Relaxed structures: Hf5Te8

In Hf5Te8, a fraction x of the Te atoms was replaced by Se. Every composition used one cell of 13 atoms with 8 of these sites, and the atoms and the lattice relaxed.

Hf5Te8 (C2/m), relaxed in PBEsol (GPAW):
{"group": "C2/m", "cell": {"a": 13.16, "b": 7.897, "c": 9.448, "beta": 133.78}, "sites": [["Hf", "2a", 0, 0, 0], ["Hf", "4h", 0, 0.2711, 0.5], ["Hf", "4i", 0.2478, 0.5, 0.9829], ["Te", "4i", 0.0482, 0, 0.3428], ["Te", "4i", 0.0528, 0.5, 0.3289], ["Te", "8j", 0.2025, 0.2631, 0.1734]]}

Hf5Te4Se4 (C2/m), relaxed in PBEsol (GPAW):
{"group": "C2/m", "cell": {"a": 12.857, "b": 7.522, "c": 9.064, "beta": 133.16}, "sites": [["Hf", "2a", 0, 0, 0], ["Hf", "4h", 0, 0.2324, 0.5], ["Hf", "4i", 0.2454, 0, 0.9961], ["Se", "8j", 0.044, 0.2524, 0.8378], ["Te", "4i", 0.2095, 0.5, 0.643], ["Te", "4i", 0.2284, 0, 0.6683]]}

Hf5TeSe7 (Cm), relaxed in PBEsol (GPAW):
{"group": "Cm", "cell": {"a": 12.571, "b": 7.401, "c": 8.957, "beta": 134.26}, "sites": [["Hf", "2a", 0.2449, 0.5, 0.9899], ["Hf", "2a", 0.2499, 0, 0.0041], ["Hf", "2a", 0.4993, 0.5, 0.0013], ["Hf", "4b", 0.4991, 0.24, 0.5027], ["Se", "2a", 0.043, 0, 0.3383], ["Se", "2a", 0.4514, 0.5, 0.6617], ["Se", "2a", 0.4532, 0, 0.6688], ["Se", "4b", 0.2045, 0.2549, 0.1712], ["Se", "4b", 0.2939, 0.2443, 0.8281], ["Te", "2a", 0.0632, 0.5, 0.3317]]}

Hf5Se8 (C2/m), relaxed in PBEsol (GPAW):
{"group": "C2/m", "cell": {"a": 12.538, "b": 7.361, "c": 8.9, "beta": 134.28}, "sites": [["Hf", "2a", 0, 0, 0], ["Hf", "4h", 0, 0.2636, 0.5], ["Hf", "4i", 0.2464, 0.5, 0.9899], ["Se", "4i", 0.0459, 0, 0.3393], ["Se", "4i", 0.0466, 0.5, 0.3308], ["Se", "8j", 0.2046, 0.2572, 0.1728]]}
